Relaxed structures from a DFT study of the midpoint of the slip by 1/6[11-2] on (111) in a random fcc Ir0.5Pt0.5 alloy

They can include metastable forms and reference structures, such as a clean host or a free molecule. Learned potentials proposed many of the starting structures, and made any amorphous part.

The alloy (36 Ir and 36 Pt atoms), relaxed in r2SCAN with the slip held at 50% of its length:
72
Lattice="8.255 -4.766 0 0 9.5321 0 -0.6879 0.3972 13.5672" pbc="T T T"
Pt 6.162 1.134 1.229
Pt 0.687 1.201 1.236
Pt 7.611 3.551 1.238
Pt 6.186 -3.543 1.266
Ir 4.782 -1.179 1.317
Ir 7.542 -1.165 1.312
Ir 3.401 1.15 1.33
Pt 2.073 3.599 1.277
Pt 4.83 3.585 1.251
Ir 0.727 5.946 1.277
Ir 3.426 6.001 1.3
Ir 2.095 8.308 1.255
Ir 4.851 -2.76 3.531
Ir 7.578 -2.741 3.547
Ir 6.206 -0.475 3.516
Pt 0.696 -0.363 3.528
Ir 3.468 -0.401 3.48
Pt 7.538 1.944 3.511
Ir 2.058 1.986 3.483
Pt 4.788 1.968 3.528
Ir 0.654 4.353 3.539
Pt 6.189 4.383 3.546
Pt 2.056 6.759 3.504
Pt 3.419 4.405 3.562
Pt 0.691 2.771 5.745
Pt 3.454 7.519 5.738
Ir 6.22 -2.011 5.755
Pt 2.072 0.399 5.771
Pt 4.84 0.392 5.764
Ir 7.572 0.372 5.764
Pt 3.45 2.808 5.789
Ir 6.213 2.809 5.75
Ir 2.024 5.151 5.796
Ir 4.858 5.191 5.767
Ir 7.538 5.178 5.788
Pt 0.665 7.516 5.786
Ir 6.191 -3.539 7.965
Pt 4.838 -1.19 8.033
Ir 7.576 -1.185 7.996
Ir 0.67 1.229 8.028
Pt 6.236 1.186 7.982
Ir 2.024 3.528 8.012
Pt 4.809 3.563 8.005
Pt 7.586 3.621 8.02
Ir 0.72 5.912 7.995
Pt 3.425 5.928 8.021
Pt 2.065 -1.183 8.054
Ir 3.395 1.194 8.05
Pt 7.556 -2.775 10.227
Ir 2.068 1.947 10.204
Pt 4.803 1.927 10.248
Pt 7.596 1.985 10.241
Pt 0.701 4.387 10.228
Pt 6.184 4.398 10.241
Ir 4.8 -2.753 10.258
Ir 0.716 -0.385 10.298
Ir 3.437 -0.408 10.266
Ir 6.161 -0.432 10.294
Pt 3.419 4.371 10.293
Ir 2.055 6.8 10.295
Ir 6.206 -2.003 12.486
Ir 4.81 0.348 12.474
Pt 2.059 0.38 12.524
Pt 7.527 0.419 12.549
Pt 0.68 2.805 12.475
Pt 3.409 2.775 12.543
Pt 6.165 2.811 12.495
Ir 2.093 5.214 12.525
Ir 4.853 5.202 12.476
Ir 7.564 5.158 12.461
Ir 0.699 7.548 12.51
Pt 3.467 7.523 12.546

The alloy (36 Ir and 36 Pt atoms), relaxed in r2SCAN with the slip held at 50% of its length:
72
Lattice="8.255 -4.766 0 0 9.5321 0 0 -0.7943 13.5684" pbc="T T T"
Ir 1.415 5.56 1.102
Ir 4.123 5.583 1.142
Pt 0.043 7.913 1.15
Pt 6.875 -3.97 1.178
Ir 2.802 -1.615 1.181
Ir 5.501 -1.579 1.179
Ir 8.224 -1.537 1.226
Pt 1.378 0.784 1.209
Ir 4.112 0.771 1.172
Pt 6.85 0.777 1.173
Pt 2.717 3.191 1.214
Pt 5.481 3.179 1.196
Pt 2.756 5.575 3.445
Ir 6.876 -1.655 3.49
Ir 4.167 -1.595 3.47
Ir 2.744 0.813 3.496
Pt 5.466 0.785 3.509
Pt 8.251 0.763 3.489
Pt 6.891 3.184 3.518
Ir 5.527 5.562 3.52
Pt 1.412 7.988 3.499
Ir 8.252 -3.947 3.554
Ir 1.321 3.143 3.563
Pt 4.094 3.206 3.555
Ir 5.552 3.997 5.748
Pt 4.138 6.323 5.723
Ir 6.897 -3.194 5.751
Pt 2.758 -0.793 5.763
Pt 5.529 -0.798 5.764
Ir 8.252 -0.806 5.764
Pt 1.371 1.589 5.751
Pt 4.143 1.607 5.795
Ir 6.911 1.615 5.753
Ir 2.715 3.955 5.784
Ir 8.227 3.985 5.777
Pt 1.361 6.317 5.773
Pt 5.523 -2.387 8.036
Ir 1.361 0.041 8.007
Ir 4.088 0.002 8.039
Pt 6.916 -0.006 7.985
Ir 2.712 2.337 8.014
Ir 0.005 2.384 7.979
Pt 5.504 2.377 7.988
Ir 1.401 4.718 7.986
Pt 4.113 4.732 8.002
Ir 6.878 4.803 7.963
Pt 0.024 7.205 7.999
Pt 2.753 7.156 8.036
Pt 8.247 -3.968 10.224
Ir 2.75 0.747 10.197
Pt 1.386 3.199 10.217
Pt 6.865 3.209 10.239
Pt 0.023 5.574 10.231
Ir 4.129 -1.599 10.255
Ir 6.856 -1.626 10.28
Pt 5.487 0.733 10.256
Pt 4.109 3.176 10.282
Ir 2.75 5.607 10.266
Ir 5.496 5.586 10.257
Ir 1.399 7.957 10.291
Ir 6.879 -3.187 12.498
Pt 2.753 -0.808 12.493
Ir 5.503 -0.844 12.506
Pt 8.243 -0.791 12.498
Pt 1.355 1.599 12.48
Pt 4.109 1.591 12.516
Pt 6.868 1.62 12.476
Ir 2.763 4.016 12.495
Ir 5.511 4.017 12.484
Ir 8.246 3.971 12.464
Pt 4.151 6.342 12.493
Ir 1.404 6.354 12.487

The alloy (36 Ir and 36 Pt atoms), relaxed in r2SCAN with the slip held at 50% of its length:
72
Lattice="8.255 -4.766 0 0 9.5321 0 0.6879 0.3972 13.5693" pbc="T T T"
Pt 8.291 3.145 1.148
Ir 1.408 5.55 1.132
Ir 5.498 -1.572 1.166
Ir 8.222 -1.559 1.203
Ir 4.114 0.745 1.159
Pt 1.37 0.802 1.157
Pt 6.857 0.767 1.16
Pt 2.737 3.203 1.165
Pt 5.491 3.187 1.165
Ir 4.13 5.589 1.155
Pt 6.881 5.58 1.155
Ir 2.776 7.915 1.172
Ir 4.148 -0.798 3.342
Ir 6.872 -0.894 3.398
Ir 2.747 1.595 3.358
Pt 5.476 1.556 3.413
Ir 1.334 3.962 3.375
Pt 4.107 3.997 3.447
Pt 2.752 6.349 3.404
Ir 5.504 6.362 3.386
Ir 8.269 -3.122 3.454
Pt 8.249 1.56 3.456
Pt 6.891 3.993 3.464
Pt 1.407 8.794 3.455
Pt 4.817 -2.016 5.682
Pt 3.418 0.391 5.702
Pt 6.23 0.384 5.737
Pt 2.07 2.794 5.686
Ir 7.607 -2.012 5.763
Ir 0.643 0.415 5.771
Pt 4.835 2.807 5.774
Ir 7.579 2.809 5.76
Ir 0.703 5.137 5.761
Ir 3.451 5.168 5.807
Ir 6.22 5.187 5.761
Pt 2.025 7.498 5.755
Ir 7.561 -3.544 7.966
Pt 3.449 -1.174 8.022
Pt 6.209 -1.184 8.025
Ir 2.054 1.229 7.985
Ir 4.774 1.194 8.021
Pt 7.603 1.183 7.986
Ir 3.399 3.527 8.004
Ir 0.691 3.565 7.957
Pt 6.188 3.568 8.007
Ir 2.088 5.912 7.973
Pt 4.802 5.934 8.006
Pt 0.716 8.387 8.002
Ir 6.177 -2.758 10.243
Ir 4.821 -0.406 10.245
Ir 3.437 1.939 10.175
Pt 6.175 1.93 10.236
Pt 0.679 1.984 10.211
Pt 2.07 4.38 10.203
Pt 7.557 4.402 10.243
Pt 0.718 6.764 10.226
Ir 2.087 -0.378 10.275
Ir 7.549 -0.438 10.273
Pt 4.792 4.375 10.281
Ir 3.435 6.798 10.258
Pt 4.844 -2.001 12.492
Ir 7.561 -1.984 12.492
Ir 0.678 0.385 12.467
Pt 3.443 0.376 12.476
Ir 6.19 0.363 12.481
Pt 2.032 2.789 12.467
Pt 4.789 2.775 12.497
Pt 7.555 2.798 12.471
Pt 0.686 5.174 12.488
Ir 3.455 5.218 12.514
Ir 6.199 5.203 12.494
Ir 2.098 7.551 12.484

The alloy (36 Ir and 36 Pt atoms), relaxed in r2SCAN with the slip held at 50% of its length:
72
Lattice="8.255 -4.766 0 0 9.5321 0 -0.6879 0.3972 13.5687" pbc="T T T"
Pt 6.877 -3.946 1.14
Pt 6.858 0.759 1.141
Ir 1.413 5.544 1.134
Ir 4.131 5.589 1.131
Pt 0.039 7.918 1.126
Ir 5.49 -1.576 1.165
Ir 4.11 0.747 1.169
Pt 1.374 0.81 1.159
Ir -0.03 3.197 1.195
Pt 2.732 3.203 1.19
Pt 5.49 3.189 1.157
Ir 2.78 7.92 1.163
Ir 4.156 -0.796 3.335
Ir 5.512 -3.152 3.385
Ir 6.883 -0.874 3.387
Pt 1.403 -0.764 3.423
Ir 0.001 1.634 3.424
Ir 2.753 1.586 3.383
Pt 5.484 1.564 3.388
Ir 1.324 3.961 3.422
Pt 4.107 4 3.436
Pt 6.885 3.994 3.416
Pt -0.01 6.321 3.39
Pt 2.746 6.351 3.368
Ir 6.903 -2.408 5.636
Pt 5.536 -0.018 5.611
Ir 6.894 2.426 5.625
Ir -0.007 4.755 5.641
Pt 4.133 7.108 5.62
Ir -0.019 9.539 5.642
Pt 2.768 0.009 5.672
Pt 1.375 2.385 5.661
Pt 4.151 2.397 5.68
Ir 2.733 4.744 5.656
Ir 5.55 4.795 5.659
Pt 1.327 7.128 5.699
Ir 6.2 -3.532 7.945
Ir 7.595 -1.205 7.923
Pt 6.22 1.197 7.934
Pt 2.062 -1.187 8.022
Pt 4.826 -1.175 8
Ir 0.675 1.224 8.005
Ir 3.405 1.194 8.031
Ir 2.021 3.529 8
Pt 4.811 3.582 7.978
Pt 7.6 3.613 7.956
Ir 0.701 5.894 7.983
Pt 3.417 5.93 7.995
Ir 4.807 -2.757 10.225
Pt 7.559 -2.78 10.209
Ir 3.444 -0.405 10.243
Ir 6.171 -0.435 10.249
Ir 2.073 1.937 10.18
Pt 4.804 1.934 10.23
Pt 7.59 1.996 10.205
Pt 0.694 4.375 10.21
Pt 6.175 4.406 10.228
Ir 0.705 -0.385 10.274
Pt 3.416 4.381 10.277
Ir 2.057 6.794 10.268
Pt 3.471 -1.997 12.473
Ir 6.183 -1.984 12.473
Pt 2.067 0.378 12.471
Ir 4.819 0.368 12.473
Pt 7.569 0.404 12.48
Pt 0.662 2.788 12.467
Pt 3.412 2.778 12.493
Pt 6.183 2.798 12.454
Ir 2.074 5.214 12.505
Ir 4.819 5.203 12.483
Ir 7.553 5.151 12.453
Ir 0.72 7.546 12.472

The alloy (36 Ir and 36 Pt atoms), relaxed in r2SCAN with the slip held at 50% of its length:
72
Lattice="8.255 -4.766 0 0 9.5321 0 0 -0.7943 13.5707" pbc="T T T"
Pt 6.873 -3.946 1.129
Ir 2.784 -1.617 1.149
Pt 6.856 0.761 1.145
Pt 5.488 3.194 1.133
Ir 1.41 5.548 1.113
Ir 4.127 5.594 1.119
Pt 0.035 7.918 1.126
Ir 5.491 -1.579 1.168
Ir 8.224 -1.571 1.188
Ir 4.115 0.742 1.164
Pt 1.378 0.804 1.151
Pt 2.738 3.209 1.159
Ir 4.149 -0.79 3.336
Ir 5.521 -3.155 3.386
Ir 6.88 -0.879 3.399
Pt 1.395 -0.766 3.411
Pt 8.237 1.543 3.395
Ir 0.003 1.63 3.402
Ir 2.752 1.604 3.363
Pt 5.481 1.568 3.393
Ir 1.334 3.957 3.4
Pt 4.116 4.014 3.414
Pt 6.89 3.983 3.416
Pt 2.743 6.348 3.364
Pt 4.143 -2.409 5.609
Ir 6.906 -2.421 5.633
Pt 2.765 0.002 5.629
Pt 5.525 -0.015 5.63
Ir 8.251 -0.028 5.624
Pt 1.371 2.374 5.607
Pt 4.144 2.422 5.635
Ir 6.904 2.417 5.63
Ir 5.547 4.797 5.634
Ir 8.226 -4.761 5.655
Ir 2.716 4.762 5.654
Pt 1.354 7.125 5.67
Ir 6.879 -3.957 7.846
Pt 6.911 0.805 7.846
Ir 2.696 3.146 7.837
Pt 5.525 -1.588 7.941
Ir 8.254 -1.587 7.855
Ir 4.068 0.826 7.879
Ir 1.363 0.85 7.865
Pt 5.502 3.155 7.872
Ir 1.409 5.518 7.869
Pt 4.115 5.502 7.912
Pt 0.042 7.976 7.933
Pt 2.77 -1.581 7.958
Ir 2.747 0.723 10.155
Pt 0 0.787 10.183
Pt 5.47 0.753 10.179
Pt 1.383 3.195 10.172
Pt 4.091 3.208 10.199
Pt 6.865 3.2 10.226
Pt 0.025 5.581 10.183
Ir 2.754 5.613 10.241
Ir 5.505 5.592 10.218
Ir 4.132 -1.611 10.287
Ir 6.859 -1.62 10.263
Ir 1.411 7.937 10.303
Ir 6.868 -3.167 12.459
Pt 2.753 -0.803 12.484
Ir 5.507 -0.812 12.487
Pt 1.348 1.602 12.46
Pt 4.105 1.588 12.468
Pt 6.871 1.594 12.456
Pt 0.001 3.974 12.48
Ir 2.765 4.017 12.476
Ir 5.513 4.004 12.459
Ir 8.24 3.965 12.458
Pt 4.156 6.335 12.481
Ir 1.404 6.351 12.471

The alloy (36 Ir and 36 Pt atoms), relaxed in r2SCAN with the slip held at 50% of its length:
72
Lattice="8.255 -4.766 0 0 9.5321 0 0.6879 0.3972 13.571" pbc="T T T"
Ir 4.113 0.735 1.144
Pt 1.384 0.816 1.12
Pt 6.861 0.762 1.142
Pt 8.296 3.161 1.135
Ir 1.412 5.546 1.132
Ir 4.123 5.592 1.11
Pt 6.87 5.584 1.128
Ir 2.785 7.924 1.117
Ir 5.483 -1.583 1.159
Ir 8.223 -1.572 1.165
Pt 2.736 3.202 1.151
Pt 5.49 3.186 1.152
Ir 4.145 -0.798 3.322
Ir 2.751 1.598 3.343
Pt 2.745 6.357 3.34
Ir 8.264 -3.14 3.397
Ir 6.883 -0.881 3.384
Pt 8.234 1.548 3.388
Pt 5.475 1.561 3.388
Ir 1.333 3.959 3.381
Pt 4.114 4.014 3.415
Pt 6.89 3.986 3.412
Ir 5.524 6.377 3.376
Pt 1.4 8.772 3.399
Ir 6.909 -2.415 5.618
Pt 2.756 0.009 5.629
Pt 5.524 -0.012 5.619
Ir 8.259 -0.023 5.619
Pt 1.372 2.382 5.602
Pt 4.138 2.411 5.638
Ir 6.902 2.416 5.632
Ir 5.551 4.789 5.633
Pt 4.14 7.117 5.582
Ir 2.722 4.758 5.652
Ir 8.229 4.778 5.657
Pt 1.351 7.119 5.653
Ir 8.264 -1.585 7.843
Pt 6.916 0.794 7.843
Ir 6.885 5.592 7.831
Pt 5.541 -1.586 7.883
Ir 1.359 0.827 7.887
Ir 4.096 0.807 7.886
Ir 2.705 3.127 7.854
Pt 5.489 3.167 7.866
Pt 8.27 3.23 7.903
Ir 1.398 5.517 7.858
Pt 4.113 5.529 7.873
Pt 2.753 7.944 7.89
Ir 2.76 1.54 10.048
Pt 8.265 -3.171 10.134
Ir 4.12 -0.813 10.065
Pt 5.499 1.53 10.142
Pt 8.274 1.592 10.115
Pt 1.386 3.987 10.072
Pt 6.85 4.018 10.137
Ir 5.477 6.373 10.098
Ir 6.848 -0.843 10.166
Pt 4.091 3.981 10.158
Ir 2.763 6.413 10.165
Ir 1.419 8.754 10.185
Pt 4.84 -1.993 12.43
Ir 0.649 0.371 12.442
Pt 3.445 0.37 12.41
Pt 2.03 2.768 12.4
Pt 7.557 2.803 12.449
Ir 7.558 -1.978 12.479
Ir 6.24 0.381 12.485
Pt 4.806 2.778 12.478
Pt 0.71 5.173 12.475
Ir 3.444 5.214 12.482
Ir 6.182 5.216 12.463
Ir 2.07 7.543 12.464

The alloy (36 Ir and 36 Pt atoms), relaxed in r2SCAN with the slip held at 50% of its length:
72
Lattice="8.2552 -4.7662 0 0 9.5323 0 -0.6879 0.3972 13.5689" pbc="T T T"
Pt 4.842 -1.168 1.23
Pt 0.708 1.205 1.25
Ir 6.174 1.205 1.204
Pt 7.551 3.534 1.24
Pt 2.064 -1.192 1.328
Ir 7.614 -1.13 1.294
Ir 3.46 1.228 1.324
Ir 2.061 3.569 1.309
Ir 4.791 3.55 1.288
Ir 0.658 5.905 1.293
Pt 6.186 5.942 1.257
Pt 3.436 5.958 1.269
Pt 7.539 -2.773 3.51
Ir 0.726 -0.404 3.546
Pt 6.185 -0.399 3.498
Pt 2.067 1.971 3.533
Pt 4.827 1.977 3.521
Pt 7.603 1.992 3.514
Ir 0.754 4.386 3.477
Ir 3.414 4.379 3.513
Pt 6.171 4.375 3.526
Ir 4.75 6.764 3.548
Ir 3.417 -0.431 3.566
Ir 2.094 6.738 3.561
Ir 4.784 0.407 5.75
Pt 7.597 0.391 5.747
Ir 3.461 2.771 5.745
Ir 2.087 5.17 5.743
Ir 3.429 -1.962 5.792
Pt 6.155 -1.976 5.792
Ir 2.113 0.381 5.754
Pt 0.707 2.785 5.759
Ir 6.165 2.76 5.786
Pt 7.571 5.128 5.755
Pt 4.768 5.156 5.773
Pt 0.706 7.551 5.792
Ir 4.791 -1.209 8.005
Ir 7.567 -1.179 8.015
Pt 0.687 1.172 7.995
Pt 3.447 1.155 8.002
Pt 6.225 1.169 7.97
Pt 2.076 3.605 8.002
Pt 4.832 3.586 8.023
Ir 7.576 3.564 8.037
Ir 0.715 5.969 8.02
Ir 3.393 6.018 8.031
Pt 6.167 5.97 8.039
Ir 2.046 8.325 8.031
Pt 7.567 -2.79 10.249
Ir 3.426 -0.455 10.246
Pt 6.162 -0.407 10.237
Ir 3.464 4.42 10.245
Ir 2.109 6.779 10.216
Ir 0.707 9.101 10.222
Pt 2.067 1.979 10.286
Pt 4.802 1.996 10.258
Pt 7.576 2.015 10.266
Pt 0.685 4.383 10.264
Ir 6.182 4.381 10.285
Ir 4.766 6.724 10.272
Ir 3.468 -1.987 12.437
Pt 7.558 -4.362 12.477
Pt 6.181 -1.952 12.535
Pt 2.081 0.393 12.535
Ir 4.829 0.417 12.476
Ir 7.539 0.393 12.548
Ir 0.676 2.824 12.538
Ir 6.175 2.753 12.476
Pt 2.06 5.151 12.509
Ir 4.822 5.151 12.482
Pt 0.684 7.521 12.535
Pt 3.444 2.799 12.556

The alloy (36 Ir and 36 Pt atoms), relaxed in r2SCAN with the slip held at 50% of its length:
72
Lattice="8.2552 -4.7662 0 0 9.5323 0 0 -0.7944 13.5709" pbc="T T T"
Pt 1.39 0.82 1.141
Ir 4.175 0.834 1.125
Ir 6.886 0.798 1.107
Pt 6.845 -3.97 1.202
Pt 2.762 -1.593 1.227
Pt 5.489 -1.553 1.182
Ir 0.054 3.221 1.154
Ir 2.754 3.151 1.208
Ir 5.479 3.15 1.163
Pt 8.249 3.157 1.223
Ir 1.359 5.524 1.179
Pt 4.104 5.534 1.191
Pt 8.249 -3.971 3.505
Pt 6.893 -1.599 3.477
Pt 2.77 0.771 3.472
Pt 5.504 0.784 3.475
Ir 1.422 3.201 3.471
Ir 4.086 3.188 3.5
Pt 6.845 3.203 3.505
Ir 2.779 5.547 3.548
Pt 0.029 5.6 3.481
Ir 4.106 -1.635 3.586
Ir 5.435 5.55 3.553
Ir 1.429 7.935 3.562
Ir 5.478 -0.782 5.742
Pt 1.405 1.595 5.74
Ir 4.143 1.574 5.724
Pt 0.022 3.966 5.743
Ir 2.774 3.995 5.743
Pt 6.85 -3.171 5.786
Ir 2.803 -0.804 5.761
Ir 6.848 1.559 5.784
Pt 8.253 3.929 5.766
Pt 5.458 3.954 5.764
Pt 1.389 6.359 5.787
Ir 4.12 6.389 5.784
Ir 5.48 -2.396 7.997
Pt 1.374 -0.015 7.987
Pt 4.137 -0.033 7.992
Pt 6.907 -0.021 7.966
Ir 0.004 2.395 7.999
Pt 2.768 2.419 7.981
Pt 5.515 2.393 8.018
Ir 1.404 4.774 8.003
Ir 4.083 4.829 8.019
Pt 6.852 4.775 8.029
Ir 0.006 7.13 8.031
Ir 2.736 7.13 8.029
Pt 8.247 -3.979 10.236
Pt 6.851 -1.592 10.227
Ir 4.154 3.229 10.247
Ir 2.801 5.59 10.21
Ir 1.391 7.908 10.214
Ir 4.122 -1.649 10.251
Pt 2.747 0.802 10.261
Pt 5.491 0.802 10.275
Pt 1.371 3.2 10.256
Ir 6.878 3.176 10.278
Ir 5.458 5.522 10.261
Pt 0.003 5.584 10.263
Ir 4.159 6.349 12.443
Pt 6.873 -3.166 12.498
Pt 2.782 -0.806 12.471
Ir 5.508 -0.785 12.488
Ir 8.217 -0.803 12.541
Ir 1.35 1.627 12.513
Pt 4.116 1.626 12.512
Ir 6.855 1.587 12.522
Pt 2.748 3.978 12.496
Ir 5.519 3.964 12.474
Pt 1.387 6.332 12.5
Pt 0.002 8.729 12.461

The alloy (36 Ir and 36 Pt atoms), relaxed in r2SCAN with the slip held at 50% of its length:
72
Lattice="8.2552 -4.7662 0 0 9.5323 0 0.6879 0.3972 13.567" pbc="T T T"
Pt 1.38 0.807 1.145
Ir 6.875 0.809 1.107
Ir 5.478 3.161 1.138
Pt 5.505 -1.558 1.169
Ir 8.305 -1.532 1.166
Ir 4.171 0.812 1.179
Ir 2.752 3.159 1.208
Pt 8.232 3.161 1.158
Ir 1.357 5.519 1.184
Pt 4.126 5.538 1.151
Pt 6.854 5.57 1.163
Pt 2.766 7.927 1.17
Ir 1.413 3.974 3.35
Pt 8.25 -3.157 3.414
Ir 4.089 -0.839 3.439
Pt 6.878 -0.784 3.428
Pt 2.772 1.556 3.429
Pt 5.507 1.592 3.409
Pt 8.301 1.595 3.432
Ir 4.104 3.989 3.428
Pt 6.882 3.991 3.428
Ir 2.774 6.335 3.406
Ir 5.431 6.376 3.44
Ir 1.401 8.714 3.385
Pt 0.686 0.341 5.709
Pt 2.062 2.775 5.731
Ir 4.807 2.763 5.716
Pt 0.701 5.149 5.726
Ir 3.459 5.171 5.745
Pt 6.145 5.161 5.735
Pt 2.083 7.538 5.73
Pt 7.551 -1.964 5.784
Ir 4.839 -1.946 5.764
Ir 3.511 0.373 5.753
Ir 6.169 0.44 5.779
Ir 7.531 2.761 5.765
Pt 7.549 -3.562 8.016
Ir 3.416 -1.215 8.009
Ir 6.158 -1.206 7.985
Pt 2.057 1.174 7.978
Pt 4.816 1.158 8
Pt 7.603 1.177 7.97
Ir 0.7 3.597 8.012
Pt 3.458 3.6 7.992
Pt 6.205 3.585 8.008
Ir 2.098 5.965 8.001
Ir 4.768 6.012 7.993
Ir 0.695 8.328 8
Ir 6.147 -2.814 10.232
Ir 4.809 -0.455 10.24
Ir 2.078 -0.431 10.177
Pt 7.533 -0.41 10.229
Pt 0.687 1.978 10.235
Pt 2.055 4.391 10.249
Ir 4.846 4.423 10.237
Pt 0.689 6.774 10.248
Ir 3.491 6.785 10.197
Pt 3.438 1.992 10.268
Pt 6.177 1.99 10.271
Ir 7.564 4.37 10.257
Ir 4.85 -1.994 12.423
Pt 0.694 0.386 12.437
Ir 6.201 5.156 12.448
Pt 7.568 -1.968 12.498
Pt 3.467 0.387 12.474
Ir 6.19 0.411 12.502
Ir 2.043 2.822 12.533
Pt 4.801 2.806 12.524
Ir 7.541 2.782 12.507
Ir 0.65 5.167 12.545
Pt 3.434 5.163 12.478
Pt 2.077 7.517 12.471

The alloy (36 Ir and 36 Pt atoms), relaxed in r2SCAN with the slip held at 50% of its length:
72
Lattice="8.2552 -4.7662 0 0 9.5323 0 -0.6879 0.3972 13.5687" pbc="T T T"
Pt 1.386 0.801 1.138
Ir 6.879 0.816 1.094
Ir 5.48 3.156 1.131
Pt -0.011 7.928 1.148
Pt 6.856 -3.957 1.158
Pt 5.503 -1.554 1.172
Ir 4.168 0.808 1.157
Ir 0.043 3.237 1.15
Ir 2.741 3.162 1.193
Ir 1.352 5.518 1.181
Pt 4.127 5.536 1.153
Pt 2.766 7.921 1.169
Ir 1.414 -0.8 3.403
Ir 4.094 -0.826 3.435
Pt 6.888 -0.795 3.401
Pt -0.018 1.603 3.384
Pt 2.765 1.571 3.384
Pt 5.513 1.579 3.381
Ir 1.432 3.992 3.363
Ir 4.094 3.984 3.401
Pt 6.863 3.972 3.375
Ir 2.769 6.343 3.412
Pt 0.039 6.35 3.409
Ir 5.438 6.369 3.442
Ir 2.783 -0.008 5.614
Ir 5.445 0.011 5.647
Pt 1.399 2.399 5.635
Ir 4.138 2.373 5.613
Ir 6.848 2.365 5.65
Pt 5.481 4.733 5.643
Ir 2.793 4.778 5.611
Pt 0.005 9.486 5.644
Ir 4.138 -2.37 5.657
Pt 6.857 -2.373 5.692
Pt -0.004 4.781 5.701
Pt 1.405 7.153 5.684
Pt 3.445 1.148 7.939
Pt 6.245 1.159 7.924
Ir 4.806 -1.21 7.965
Ir 7.588 -1.183 8.018
Pt 0.664 1.181 7.97
Pt 2.079 3.619 7.966
Pt 4.82 3.569 7.991
Ir 7.567 3.563 7.989
Ir 0.7 5.979 8.027
Ir 3.409 6.019 7.987
Pt 6.163 5.971 8.011
Ir 2.037 8.332 8.011
Pt 7.566 -2.789 10.244
Ir 3.442 -0.453 10.217
Pt 6.153 -0.397 10.222
Pt 2.058 1.996 10.248
Pt 4.786 1.992 10.25
Pt 7.562 2.01 10.246
Ir 3.463 4.422 10.229
Ir 6.185 4.364 10.244
Ir 4.776 6.715 10.238
Ir 2.127 6.777 10.194
Ir 0.717 9.094 10.17
Pt 0.68 4.392 10.267
Ir 3.475 -1.987 12.424
Pt 7.581 5.143 12.427
Ir 4.837 5.156 12.444
Pt 6.181 -1.975 12.483
Pt 2.093 0.388 12.453
Ir 4.813 0.416 12.488
Ir 7.519 0.395 12.535
Ir 0.659 2.82 12.526
Pt 3.421 2.816 12.514
Ir 6.166 2.777 12.477
Pt 2.063 5.169 12.479
Pt 0.708 7.515 12.466

The alloy (36 Ir and 36 Pt atoms), relaxed in r2SCAN with the slip held at 50% of its length:
72
Lattice="8.2552 -4.7662 0 0 9.5323 0 0 -0.7944 13.5691" pbc="T T T"
Pt 1.389 0.808 1.135
Ir 4.167 0.814 1.148
Ir 6.879 0.819 1.073
Ir 0.043 3.237 1.126
Ir 5.486 3.154 1.12
Pt 4.122 5.534 1.138
Pt 6.857 -3.965 1.153
Pt 2.761 -1.613 1.175
Pt 5.501 -1.557 1.157
Ir 2.746 3.166 1.181
Pt 8.243 3.161 1.152
Ir 1.353 5.515 1.163
Ir 1.434 3.995 3.347
Ir 5.436 -3.167 3.412
Pt 8.236 -3.161 3.375
Ir 1.414 -0.797 3.414
Ir 4.102 -0.831 3.434
Pt 6.881 -0.79 3.369
Pt 2.766 1.567 3.396
Pt 5.508 1.575 3.384
Ir 4.102 3.976 3.389
Pt 6.856 3.976 3.395
Ir 2.775 6.34 3.411
Pt 0.037 6.361 3.388
Pt 6.84 -2.38 5.641
Pt 0.002 -0.035 5.644
Ir 2.799 -0.012 5.626
Ir 5.468 0.008 5.63
Pt 1.397 2.394 5.621
Ir 4.146 2.379 5.614
Ir 6.858 2.359 5.647
Pt 0.024 4.762 5.618
Ir 2.777 4.773 5.597
Pt 5.466 4.751 5.635
Ir 4.113 -2.367 5.655
Pt 1.398 7.162 5.662
Pt 6.837 -3.948 7.927
Ir 2.744 -1.59 7.9
Ir 5.472 -1.586 7.857
Ir 8.248 -1.578 7.865
Pt 1.354 0.78 7.879
Pt 4.131 0.784 7.87
Pt 6.922 0.771 7.863
Pt 2.765 3.195 7.883
Pt 5.529 3.169 7.917
Ir 1.421 5.559 7.867
Ir 4.083 5.615 7.874
Ir 0.016 7.913 7.931
Pt 8.246 -3.998 10.237
Ir 4.115 -1.625 10.207
Pt 6.848 -1.594 10.171
Pt 2.75 0.799 10.237
Pt 5.497 0.801 10.23
Pt 1.369 3.191 10.217
Ir 4.157 3.206 10.238
Ir 6.869 3.194 10.242
Ir 5.436 5.519 10.241
Pt 0.025 5.59 10.217
Ir 2.803 5.584 10.181
Ir 1.4 7.924 10.172
Ir 5.518 3.977 12.443
Ir 4.161 6.375 12.415
Pt 6.874 -3.16 12.473
Pt 2.773 -0.804 12.464
Ir 5.506 -0.782 12.487
Ir 8.215 -0.801 12.516
Ir 1.351 1.624 12.517
Pt 4.118 1.612 12.502
Ir 6.855 1.587 12.467
Pt 2.751 3.975 12.459
Pt 1.39 6.316 12.463
Pt 0.003 8.715 12.451
